Relaxed structures from a DFT study of Bi on Si's site at the intrinsic stacking fault on (111) in Si (Fd-3m)

They can include metastable forms, forms that only their symmetry keeps from distorting, and reference structures, such as a clean host or a free molecule. Many lattices were held, and may come from another functional. Learned potentials proposed many of the starting structures, and made any amorphous part.

A periodic cell with the fault and a point defect at one site (1 Bi and 191 Si atoms, charge +1), relaxed in r2SCAN:
192
Lattice="11.54 -6.6626 0 0 13.3252 0 0 0 25.1684" pbc="T T T"
Si 5.765 -3.329 2.322
Si 9.616 -3.331 2.326
Si 0 -0.001 2.329
Si 3.848 0 2.327
Si 7.694 -0.001 2.331
Si 1.924 3.332 2.327
Si 5.775 3.334 2.323
Si 9.616 3.33 2.327
Si 0 6.656 2.324
Si 3.847 6.662 2.331
Si 7.692 6.662 2.326
Si 1.924 9.992 2.327
Si 7.688 -4.439 3.097
Si 1.925 -1.111 3.107
Si 5.77 -1.111 3.111
Si 9.617 -1.112 3.111
Si 0 2.222 3.107
Si 3.853 2.224 3.098
Si 7.694 2.22 3.111
Si 1.924 5.551 3.111
Si 5.771 5.552 3.111
Si 9.616 5.551 3.107
Si 0 8.877 3.098
Si 3.846 8.883 3.111
Si 7.679 -4.434 5.446
Si 3.861 2.229 5.447
Si 0 8.866 5.448
Si 1.927 -1.113 5.46
Si 5.769 -1.109 5.465
Si 9.616 -1.113 5.466
Si 0 2.224 5.46
Si 7.696 2.221 5.466
Si 1.924 5.55 5.466
Si 9.613 5.549 5.46
Si 5.771 5.553 5.465
Si 3.844 8.883 5.466
Si 9.601 -5.544 6.214
Si 3.848 -2.222 6.249
Si 7.691 -2.22 6.246
Si 1.939 1.119 6.215
Si 5.772 1.111 6.247
Si 9.617 1.107 6.247
Si 0 4.442 6.249
Si 3.849 4.442 6.247
Si 7.692 4.441 6.249
Si 1.923 7.77 6.247
Si 5.768 7.774 6.246
Si 0 11.086 6.214
Si 9.574 -5.529 8.561
Si 3.85 -2.223 8.603
Si 7.688 -2.219 8.601
Si 1.966 1.134 8.562
Si 5.774 1.114 8.601
Si 9.618 1.105 8.601
Si 0 4.445 8.603
Si 3.851 4.443 8.601
Si 7.69 4.439 8.603
Si 1.921 7.767 8.601
Si 5.766 7.777 8.6
Si 0 11.054 8.562
Si 0 -0.001 9.122
Si 5.771 -3.332 9.399
Si 9.614 -3.323 9.391
Si 3.857 -0.003 9.392
Si 7.694 0 9.393
Si 1.925 3.34 9.391
Si 5.77 3.332 9.399
Si 9.61 3.325 9.392
Si 0 6.662 9.4
Si 3.847 6.662 9.393
Si 7.684 6.66 9.391
Si 1.931 9.987 9.392
Si 5.766 -3.329 11.771
Si 9.593 -3.275 11.763
Bi -0.001 0 11.753
Si 3.908 -0.007 11.764
Si 7.694 0 11.765
Si 5.775 3.335 11.771
Si 9.58 3.282 11.764
Si 1.948 3.387 11.764
Si 0 6.657 11.772
Si 3.847 6.662 11.764
Si 7.632 6.655 11.763
Si 1.961 9.945 11.764
Si 3.848 -2.221 12.582
Si 7.669 -2.198 12.576
Si 5.803 1.121 12.576
Si 9.609 1.077 12.576
Si 0.001 4.441 12.583
Si 7.694 4.442 12.582
Si 3.871 4.464 12.576
Si 1.931 7.74 12.576
Si 5.737 7.783 12.576
Si 9.404 -5.429 12.651
Si 2.135 1.232 12.651
Si 0.001 10.858 12.651
Si 7.689 -2.216 14.949
Si 5.778 1.113 14.949
Si 9.616 1.103 14.949
Si 3.852 4.447 14.949
Si 1.925 7.766 14.949
Si 5.763 7.775 14.948
Si 9.592 -5.538 14.997
Si 3.847 -2.221 14.953
Si 1.95 1.125 14.997
Si 0.001 4.441 14.954
Si 7.695 4.442 14.954
Si 0.001 11.074 14.997
Si 5.771 -3.331 15.739
Si 0.001 0 15.714
Si 7.694 0 15.743
Si 5.771 3.332 15.739
Si 0.001 6.662 15.74
Si 3.847 6.663 15.743
Si 9.612 -3.313 15.755
Si 3.867 -0.005 15.755
Si 1.929 3.349 15.755
Si 9.604 3.318 15.755
Si 7.675 6.658 15.755
Si 1.938 9.98 15.755
Si 5.771 -3.331 18.093
Si 9.615 -3.325 18.104
Si 0.001 -0.001 18.077
Si 3.854 -0.002 18.104
Si 7.694 0 18.095
Si 1.926 3.338 18.104
Si 5.771 3.331 18.093
Si 9.613 3.326 18.104
Si 0.001 6.662 18.094
Si 3.847 6.662 18.095
Si 7.687 6.661 18.103
Si 1.929 9.988 18.103
Si 7.693 -4.441 18.877
Si 1.924 -1.111 18.869
Si 5.776 -1.113 18.88
Si 9.618 -1.105 18.88
Si 0.001 2.22 18.869
Si 3.849 2.222 18.877
Si 7.69 2.218 18.881
Si 5.766 5.549 18.88
Si 1.924 5.557 18.88
Si 9.617 5.552 18.869
Si 0.001 8.881 18.878
Si 3.852 8.881 18.88
Si 7.693 -4.442 21.231
Si 1.921 -1.109 21.224
Si 5.772 -1.112 21.232
Si 9.617 -1.109 21.232
Si 0 2.218 21.224
Si 3.848 2.221 21.231
Si 7.692 2.219 21.232
Si 1.924 5.554 21.232
Si 5.769 5.551 21.232
Si 9.62 5.553 21.224
Si 0.001 8.882 21.231
Si 3.849 8.882 21.232
Si 9.617 -5.553 22.008
Si 3.846 -2.22 22.005
Si 7.695 -2.221 22.012
Si 1.924 1.11 22.008
Si 5.77 1.109 22.012
Si 9.617 1.111 22.013
Si 0.001 4.44 22.005
Si 3.847 4.441 22.012
Si 7.696 4.442 22.005
Si 1.925 7.774 22.013
Si 5.771 7.772 22.012
Si 0.001 11.104 22.009
Si 9.617 -5.553 24.362
Si 3.845 -2.22 24.358
Si 7.694 -2.221 24.364
Si 1.924 1.11 24.363
Si 5.771 1.11 24.365
Si 9.617 1.11 24.365
Si 0.001 4.439 24.358
Si 3.847 4.441 24.365
Si 7.696 4.442 24.358
Si 1.924 7.772 24.365
Si 5.77 7.772 24.364
Si 0 11.104 24.363
Si 5.767 -3.33 25.139
Si 9.618 -3.332 25.142
Si 0.001 0 25.143
Si 3.847 -0.001 25.142
Si 7.694 -0.001 25.146
Si 1.923 3.331 25.142
Si 5.774 3.332 25.14
Si 9.617 3.331 25.143
Si 0.001 6.659 25.14
Si 3.847 6.662 25.145
Si 7.694 6.662 25.142
Si 1.924 9.994 25.142

A periodic cell with the fault and a point defect at one site (1 Bi and 191 Si atoms, charge +1), relaxed in r2SCAN:
192
Lattice="11.54 -6.6626 0 0 13.3252 0 0 0 25.1684" pbc="T T T"
Si 5.763 -3.327 2.316
Si 9.616 -3.331 2.324
Si 0.001 0 2.328
Si 3.848 0 2.323
Si 7.694 -0.001 2.326
Si 1.925 3.332 2.323
Si 5.779 3.336 2.315
Si 9.617 3.33 2.324
Si 0 6.653 2.315
Si 3.847 6.662 2.326
Si 7.693 6.662 2.325
Si 1.924 9.993 2.323
Si 7.684 -4.437 3.088
Si 1.924 -1.111 3.108
Si 5.77 -1.11 3.107
Si 9.617 -1.112 3.108
Si 0.001 2.221 3.108
Si 3.857 2.226 3.087
Si 7.695 2.221 3.107
Si 1.924 5.551 3.107
Si 5.771 5.553 3.108
Si 9.617 5.552 3.108
Si 0.001 8.872 3.087
Si 3.846 8.884 3.108
Si 7.67 -4.429 5.436
Si 3.871 2.234 5.434
Si 0 8.856 5.434
Si 1.934 -1.117 5.465
Si 5.772 -1.109 5.462
Si 9.614 -1.111 5.462
Si 0 2.234 5.465
Si 7.694 2.218 5.462
Si 9.606 5.546 5.465
Si 1.927 5.552 5.461
Si 5.769 5.554 5.462
Si 3.846 8.88 5.462
Si 9.594 -5.539 6.197
Si 3.854 -2.226 6.249
Si 7.692 -2.218 6.249
Si 1.947 1.124 6.196
Si 5.774 1.11 6.248
Si 9.615 1.107 6.248
Si 3.849 4.444 6.248
Si 7.686 4.436 6.249
Si 0.001 4.451 6.249
Si 1.925 7.77 6.248
Si 5.767 7.772 6.249
Si 0.001 11.077 6.196
Si 9.401 -5.427 8.524
Si 2.138 1.235 8.524
Si 0 10.856 8.523
Si 3.848 -2.222 8.601
Si 7.666 -2.2 8.604
Si 5.801 1.121 8.603
Si 9.61 1.076 8.603
Si 0 4.444 8.601
Si 7.692 4.441 8.601
Si 3.873 4.463 8.603
Si 1.93 7.74 8.603
Si 5.738 7.783 8.603
Si 9.592 -3.274 9.411
Bi -0.001 0 9.404
Si 3.907 -0.007 9.411
Si 7.693 0 9.407
Si 5.775 3.333 9.407
Si 9.581 3.281 9.411
Si 1.949 3.388 9.411
Si 0 6.658 9.407
Si 3.847 6.662 9.407
Si 7.633 6.655 9.412
Si 1.959 9.944 9.412
Si 5.765 9.995 9.407
Si 5.772 -3.333 11.779
Si 9.616 -3.322 11.784
Si 3.853 -0.003 11.783
Si 7.693 -0.001 11.778
Si 1.925 3.34 11.783
Si 5.769 3.329 11.778
Si 9.61 3.326 11.783
Si 0 6.666 11.778
Si 3.847 6.662 11.778
Si 7.686 6.659 11.784
Si 1.929 9.989 11.784
Si 0 0.001 12.035
Si 9.577 -5.529 12.614
Si 3.85 -2.224 12.576
Si 7.689 -2.218 12.577
Si 1.962 1.134 12.614
Si 5.773 1.11 12.577
Si 9.615 1.106 12.577
Si 0 4.448 12.576
Si 3.85 4.444 12.576
Si 7.689 4.438 12.577
Si 1.925 7.769 12.577
Si 5.766 7.774 12.578
Si -0.001 11.06 12.614
Si 3.846 -2.221 14.949
Si 7.69 -2.219 14.949
Si 5.773 1.112 14.948
Si 9.617 1.107 14.948
Si 0 4.441 14.949
Si 3.85 4.443 14.948
Si 7.694 4.442 14.95
Si 1.924 7.77 14.949
Si 5.767 7.775 14.949
Si 9.602 -5.543 14.98
Si 1.938 1.119 14.98
Si 0 11.087 14.98
Si 5.769 -3.331 15.737
Si 9.615 -3.32 15.746
Si 0 0 15.734
Si 3.857 -0.003 15.745
Si 7.694 0 15.736
Si 1.927 3.342 15.746
Si 5.771 3.331 15.736
Si 9.609 3.324 15.746
Si 0 6.662 15.737
Si 3.847 6.662 15.737
Si 7.683 6.66 15.747
Si 1.931 9.986 15.746
Si 5.77 -3.331 18.09
Si 9.616 -3.327 18.096
Si 0 0 18.087
Si 3.851 -0.002 18.096
Si 7.694 0 18.089
Si 1.924 3.336 18.095
Si 5.77 3.331 18.09
Si 9.613 3.328 18.096
Si 0 6.662 18.09
Si 3.847 6.662 18.089
Si 7.689 6.661 18.097
Si 1.927 9.991 18.096
Si 7.693 -4.441 18.873
Si 1.924 -1.111 18.868
Si 5.774 -1.112 18.874
Si 9.617 -1.107 18.874
Si 0.001 2.221 18.868
Si 3.848 2.221 18.871
Si 7.691 2.219 18.874
Si 1.924 5.555 18.874
Si 5.767 5.551 18.874
Si 9.617 5.552 18.869
Si 0 8.883 18.872
Si 3.85 8.882 18.874
Si 7.694 -4.442 21.227
Si 1.923 -1.11 21.221
Si 5.773 -1.112 21.227
Si 9.617 -1.109 21.227
Si 0.001 2.22 21.222
Si 3.847 2.221 21.225
Si 7.692 2.22 21.227
Si 1.924 5.554 21.226
Si 5.769 5.551 21.227
Si 9.618 5.552 21.222
Si 0.001 8.884 21.225
Si 3.849 8.882 21.227
Si 9.619 -5.553 22.005
Si 3.846 -2.22 22.001
Si 7.696 -2.221 22.008
Si 1.923 1.11 22.004
Si 5.769 1.109 22.007
Si 9.617 1.112 22.007
Si 0.001 4.44 22.001
Si 3.846 4.441 22.007
Si 7.695 4.442 22.002
Si 1.924 7.775 22.007
Si 5.772 7.772 22.008
Si 0.001 11.105 22.004
Si 9.618 -5.553 24.359
Si 3.846 -2.22 24.353
Si 7.695 -2.221 24.361
Si 1.924 1.11 24.358
Si 5.771 1.109 24.36
Si 9.617 1.111 24.36
Si 0.001 4.44 24.353
Si 3.847 4.442 24.36
Si 7.696 4.442 24.353
Si 1.924 7.774 24.36
Si 5.771 7.772 24.361
Si 0.001 11.105 24.358
Si 5.768 -3.33 25.134
Si 9.62 -3.332 25.139
Si 0.001 0 25.141
Si 3.846 -0.001 25.138
Si 7.694 0 25.141
Si 1.923 3.331 25.138
Si 5.774 3.333 25.133
Si 9.617 3.333 25.139
Si 0.001 6.659 25.133
Si 3.847 6.663 25.141
Si 7.696 6.661 25.14
Si 1.925 9.996 25.139

A periodic cell with the fault and a point defect at one site (1 Bi and 191 Si atoms, charge +1), relaxed in r2SCAN:
192
Lattice="11.54 -6.6626 0 0 13.3252 0 0 0 25.1684" pbc="T T T"
Si 5.769 -3.332 2.325
Si 9.602 -3.323 2.305
Si 3.851 -0.002 2.32
Si 7.694 0.001 2.324
Si 1.923 3.337 2.32
Si 5.784 3.34 2.304
Si 9.618 3.331 2.325
Si -0.001 6.662 2.325
Si 3.848 6.662 2.324
Si 7.693 6.664 2.325
Si 11.535 6.66 2.32
Si 1.923 9.978 2.305
Si 7.693 -4.441 3.107
Si 11.524 -4.432 3.073
Si 5.773 -1.111 3.108
Si 9.616 -1.11 3.106
Si 3.863 2.231 3.073
Si 7.694 2.222 3.106
Si 1.924 5.555 3.108
Si 5.771 5.553 3.106
Si 9.614 5.551 3.108
Si 0 8.883 3.106
Si 3.847 8.883 3.106
Si 1.924 12.196 3.073
Si 11.497 -4.417 5.421
Si 3.889 2.246 5.421
Si 1.923 12.166 5.421
Si 7.692 -4.44 5.462
Si 5.778 -1.115 5.462
Si 9.615 -1.11 5.462
Si 7.695 2.222 5.462
Si 9.608 5.547 5.462
Si 1.923 5.562 5.462
Si 5.772 5.553 5.462
Si 0 8.882 5.462
Si 3.847 8.882 5.462
Si 1.923 1.111 5.98
Si 3.858 -2.223 6.248
Si 5.778 1.102 6.248
Si 11.529 4.44 6.249
Si 0.004 4.453 6.248
Si 3.843 4.453 6.248
Si 9.61 7.764 6.249
Si 7.699 -2.224 6.257
Si 9.617 1.111 6.25
Si 7.688 4.439 6.257
Si 1.924 7.78 6.257
Si 5.77 7.773 6.25
Si 7.697 -2.223 8.61
Si 11.502 -2.174 8.604
Bi 1.923 1.11 8.597
Si 5.829 1.12 8.604
Si 9.616 1.111 8.604
Si 7.689 4.439 8.611
Si 11.518 4.386 8.604
Si 3.884 4.489 8.604
Si 1.923 7.778 8.61
Si 5.77 7.773 8.604
Si 9.557 7.782 8.604
Si 3.868 11.048 8.604
Si 9.615 -3.331 9.42
Si 7.724 -0.009 9.411
Si 11.533 0.031 9.411
Si 5.771 3.332 9.42
Si 9.593 3.309 9.411
Si 3.854 6.694 9.411
Si 7.663 6.653 9.411
Si 1.923 9.993 9.419
Si 5.794 9.972 9.411
Si 4.057 -0.122 9.491
Si 1.923 3.575 9.491
Si 11.329 6.541 9.492
Si 5.775 -3.336 11.784
Si 9.618 -3.332 11.79
Si 3.874 -0.015 11.835
Si 7.7 -0.002 11.784
Si 11.539 0.007 11.784
Si 5.77 3.331 11.79
Si 9.612 3.327 11.784
Si 1.924 3.362 11.835
Si 11.514 6.648 11.835
Si 3.848 6.67 11.784
Si 7.687 6.661 11.784
Si 1.924 9.995 11.79
Si 7.694 -2.221 12.579
Si 11.526 -2.207 12.595
Si 1.924 1.111 12.553
Si 5.789 1.116 12.595
Si 9.617 1.11 12.581
Si 7.693 4.442 12.579
Si 11.535 4.422 12.596
Si 3.861 4.456 12.595
Si 1.923 7.774 12.579
Si 5.77 7.773 12.581
Si 9.598 7.778 12.596
Si 3.852 11.085 12.595
Si 1.924 1.111 14.935
Si 9.61 -5.55 14.962
Si 7.693 -2.22 14.951
Si 11.535 -2.216 14.962
Si 5.778 1.113 14.962
Si 9.617 1.11 14.952
Si 3.853 4.447 14.962
Si 7.695 4.443 14.951
Si 1.924 7.772 14.951
Si 5.771 7.773 14.952
Si -0.001 11.097 14.962
Si 3.848 11.097 14.962
Si 5.774 -3.333 15.741
Si 9.614 -3.329 15.744
Si 0 0 15.73
Si 3.848 0 15.73
Si 7.698 -0.001 15.741
Si 1.924 3.332 15.73
Si 5.774 3.334 15.743
Si 9.614 3.329 15.741
Si 0 6.667 15.741
Si 3.848 6.667 15.741
Si 7.69 6.661 15.741
Si 1.924 9.99 15.743
Si 5.771 -3.332 18.092
Si 9.615 -3.33 18.094
Si 0.003 0.002 18.084
Si 3.844 0.001 18.084
Si 7.695 0 18.092
Si 1.923 3.329 18.084
Si 5.772 3.332 18.094
Si 9.616 3.33 18.092
Si 0 6.664 18.092
Si 3.847 6.664 18.092
Si 7.692 6.662 18.092
Si 1.924 9.992 18.094
Si 7.694 -4.443 18.873
Si 1.924 -1.11 18.868
Si 5.769 -1.109 18.864
Si 9.618 -1.109 18.873
Si 0 2.221 18.868
Si 3.847 2.221 18.868
Si 7.694 2.22 18.872
Si 1.924 5.55 18.864
Si 5.77 5.553 18.872
Si 9.619 5.553 18.865
Si 0 8.884 18.873
Si 3.848 8.884 18.873
Si 7.693 -4.442 21.225
Si 1.924 -1.11 21.222
Si 5.768 -1.109 21.217
Si 9.617 -1.109 21.225
Si 0.001 2.221 21.222
Si 3.846 2.221 21.222
Si 7.694 2.221 21.225
Si 1.923 5.55 21.217
Si 5.77 5.553 21.225
Si 9.619 5.554 21.217
Si 0 8.883 21.225
Si 3.847 8.883 21.225
Si 9.617 -5.552 22.002
Si 3.847 -2.22 22.002
Si 7.69 -2.219 21.999
Si 1.924 1.111 22.004
Si 5.77 1.11 22.001
Si 9.617 1.111 22.006
Si 0.001 4.442 22.002
Si 3.847 4.442 22.001
Si 7.697 4.444 21.999
Si 1.924 7.769 21.999
Si 5.77 7.773 22.006
Si 0 11.105 22.002
Si 9.616 -5.552 24.355
Si 3.848 -2.222 24.355
Si 7.688 -2.218 24.351
Si 1.924 1.111 24.358
Si 5.771 1.11 24.354
Si 9.617 1.111 24.359
Si 0 4.443 24.355
Si 3.847 4.443 24.354
Si 7.699 4.445 24.35
Si 1.923 7.767 24.35
Si 5.77 7.773 24.359
Si -0.001 11.103 24.355
Si 5.77 -3.331 25.139
Si 9.611 -3.328 25.124
Si -0.001 0 25.135
Si 3.848 -0.001 25.135
Si 7.693 0.001 25.138
Si 1.924 3.333 25.135
Si 5.776 3.335 25.124
Si 9.617 3.332 25.139
Si 0 6.663 25.139
Si 3.847 6.663 25.138
Si 7.694 6.663 25.138
Si 1.924 9.987 25.124

A periodic cell with the fault and a point defect at one site (1 Bi and 191 Si atoms, charge +1), relaxed in r2SCAN:
192
Lattice="11.54 -6.6626 0 0 13.3252 0 0 0 25.1684" pbc="T T T"
Si 9.593 -3.317 2.293
Si 3.858 -0.006 2.321
Si 7.694 0.004 2.32
Si 11.537 0 2.32
Si 1.923 3.344 2.322
Si 5.794 3.346 2.294
Si 9.619 3.33 2.32
Si 3.849 6.662 2.32
Si 7.693 6.666 2.32
Si 11.53 6.657 2.321
Si 1.923 9.967 2.294
Si 5.767 9.993 2.32
Si 7.689 -4.44 3.107
Si 11.516 -4.427 3.054
Si 5.777 -1.114 3.108
Si 9.614 -1.106 3.107
Si 3.87 2.235 3.054
Si 7.698 2.222 3.107
Si 11.538 2.217 3.107
Si 9.61 5.549 3.107
Si 1.923 5.561 3.108
Si 5.773 5.556 3.107
Si 3.848 8.88 3.107
Si 1.924 12.189 3.054
Si 11.327 -4.319 5.382
Si 4.059 2.344 5.382
Si 1.924 11.969 5.382
Si 5.773 -1.111 5.461
Si 9.592 -1.09 5.464
Si 7.723 2.232 5.464
Si 11.534 2.189 5.463
Si 1.923 5.556 5.461
Si 5.795 5.573 5.464
Si 9.615 5.551 5.46
Si 3.852 8.853 5.464
Si 7.663 8.895 5.464
Si 7.69 -2.219 6.265
Si 11.518 -2.165 6.268
Bi 1.924 1.11 6.258
Si 5.829 1.103 6.268
Si 9.617 1.111 6.264
Si 7.698 4.445 6.265
Si 11.503 4.395 6.268
Si 3.87 4.498 6.268
Si 1.923 7.769 6.265
Si 5.77 7.774 6.264
Si 9.557 7.765 6.269
Si 3.884 11.058 6.269
Si 9.611 -5.543 8.624
Si 7.688 -2.218 8.618
Si 11.529 -2.22 8.624
Si 5.776 1.12 8.624
Si 9.617 1.111 8.617
Si 3.858 4.442 8.624
Si 7.698 4.445 8.618
Si 1.923 7.767 8.618
Si 5.77 7.773 8.617
Si 0.005 11.094 8.624
Si 3.842 11.094 8.624
Si 1.924 1.11 8.875
Si 9.609 -3.326 9.417
Si 7.695 0.001 9.412
Si 11.539 0.002 9.412
Si 5.778 3.336 9.417
Si 9.617 3.33 9.412
Si 3.848 6.664 9.412
Si 7.692 6.663 9.412
Si 1.924 9.985 9.417
Si 5.771 9.992 9.412
Si 3.887 -0.023 9.453
Si 1.923 3.378 9.453
Si 11.5 6.64 9.453
Si 5.771 -3.333 11.784
Si 9.616 -3.33 11.788
Si 3.862 -0.008 11.817
Si 7.695 0 11.784
Si 1.923 3.348 11.817
Si 5.771 3.332 11.788
Si 9.617 3.33 11.784
Si 0 6.664 11.784
Si 3.848 6.664 11.784
Si 7.692 6.663 11.784
Si 11.526 6.654 11.817
Si 1.924 9.993 11.788
Si 7.692 -2.22 12.575
Si 11.532 -2.214 12.587
Si 1.924 1.11 12.576
Si 5.78 1.114 12.587
Si 9.617 1.111 12.574
Si 3.855 4.448 12.587
Si 7.695 4.443 12.575
Si 1.924 7.771 12.575
Si 5.77 7.773 12.574
Si 9.607 7.777 12.587
Si -0.001 11.094 12.587
Si 3.849 11.094 12.587
Si 7.692 -2.22 14.947
Si 1.924 1.111 14.948
Si 9.617 1.111 14.945
Si 7.695 4.443 14.947
Si 1.924 7.772 14.947
Si 5.77 7.773 14.945
Si 9.614 -5.55 14.955
Si 11.537 -2.219 14.955
Si 5.774 1.113 14.955
Si 3.851 4.444 14.955
Si 0.001 11.101 14.955
Si 3.847 11.101 14.955
Si 5.772 -3.333 15.734
Si 9.614 -3.329 15.737
Si 0 0 15.732
Si 3.848 0 15.732
Si 7.696 0 15.734
Si 1.924 3.332 15.731
Si 5.774 3.334 15.737
Si 9.616 3.33 15.734
Si 0 6.665 15.734
Si 3.848 6.665 15.734
Si 7.692 6.663 15.734
Si 1.924 9.991 15.737
Si 5.771 -3.332 18.086
Si 9.616 -3.331 18.088
Si 0.001 0.001 18.083
Si 3.846 0.001 18.083
Si 7.695 0 18.086
Si 1.923 3.33 18.083
Si 5.771 3.332 18.089
Si 9.616 3.331 18.085
Si 0 6.664 18.086
Si 3.847 6.664 18.086
Si 7.692 6.663 18.085
Si 1.923 9.993 18.088
Si 7.694 -4.442 18.866
Si 1.924 -1.11 18.865
Si 5.769 -1.109 18.861
Si 9.618 -1.11 18.867
Si 0 2.221 18.865
Si 3.847 2.221 18.865
Si 7.694 2.22 18.867
Si 1.924 5.552 18.861
Si 5.77 5.553 18.867
Si 9.618 5.553 18.86
Si -0.001 8.884 18.867
Si 3.848 8.884 18.867
Si 7.693 -4.441 21.219
Si 1.923 -1.109 21.219
Si 5.768 -1.109 21.212
Si 9.617 -1.109 21.219
Si 0 2.221 21.219
Si 3.846 2.221 21.219
Si 7.694 2.221 21.219
Si 1.923 5.55 21.212
Si 5.77 5.553 21.219
Si 9.619 5.554 21.212
Si -0.001 8.884 21.219
Si 3.847 8.884 21.219
Si 9.617 -5.552 21.998
Si 3.847 -2.219 21.998
Si 7.69 -2.218 21.993
Si 1.923 1.111 22.001
Si 5.77 1.11 21.998
Si 9.617 1.111 22
Si 0.001 4.443 21.998
Si 3.846 4.443 21.998
Si 7.697 4.445 21.993
Si 1.923 7.769 21.993
Si 5.77 7.774 22
Si -0.001 11.106 21.998
Si 7.684 -2.215 24.343
Si 7.702 4.447 24.343
Si 1.923 7.764 24.343
Si 9.615 -5.551 24.351
Si 3.847 -2.222 24.351
Si 1.923 1.111 24.356
Si 5.771 1.111 24.351
Si 9.616 1.111 24.353
Si -0.001 4.443 24.351
Si 3.847 4.443 24.351
Si 5.77 7.774 24.353
Si -0.001 11.104 24.351
Si 5.769 -3.331 25.134
Si 9.606 -3.325 25.115
Si -0.001 0 25.134
Si 3.847 0 25.134
Si 7.693 0.002 25.134
Si 1.923 3.333 25.134
Si 5.78 3.338 25.115
Si 9.618 3.332 25.134
Si -0.001 6.662 25.134
Si 3.847 6.662 25.134
Si 7.694 6.665 25.134
Si 1.923 9.983 25.115
